Relaxed point defects in Ni2GaTi (Fm-3m)

Each is one defect in a periodic cell, named by the atoms that it adds and removes. Nearby atoms may have rearranged, and its site needn't be the most stable one. Unless it was free, the lattice is the bulk crystal's, which may come from another functional.

One interstitial C atom (CGa4Ni8Ti4), relaxed in r2SCAN with the lattice free:
17
Lattice="-0.0001 0.0001 -6.2245 5.7728 0.0274 -0.0001 -0.0274 -5.7728 -0.0001" pbc="T T T"
Ga 0.02 -5.708 -6.202
Ti 2.838 -5.689 -6.202
Ti 0.039 -2.89 -6.202
Ga 2.857 -2.871 -6.202
Ni 4.338 -1.389 -4.934
Ni 1.438 -4.289 -4.66
Ni 4.325 -4.276 -4.687
Ni 1.452 -1.403 -4.687
Ga 2.81 -5.661 -3.089
Ti 5.741 -5.732 -3.089
Ga 0.067 -2.918 -3.089
Ti 2.908 -2.82 -3.089
C 4.338 -1.389 -3.089
Ni 1.438 -4.289 -1.519
Ni 4.325 -4.276 -1.492
Ni 1.452 -1.403 -1.492
Ni 4.338 -1.389 -1.245
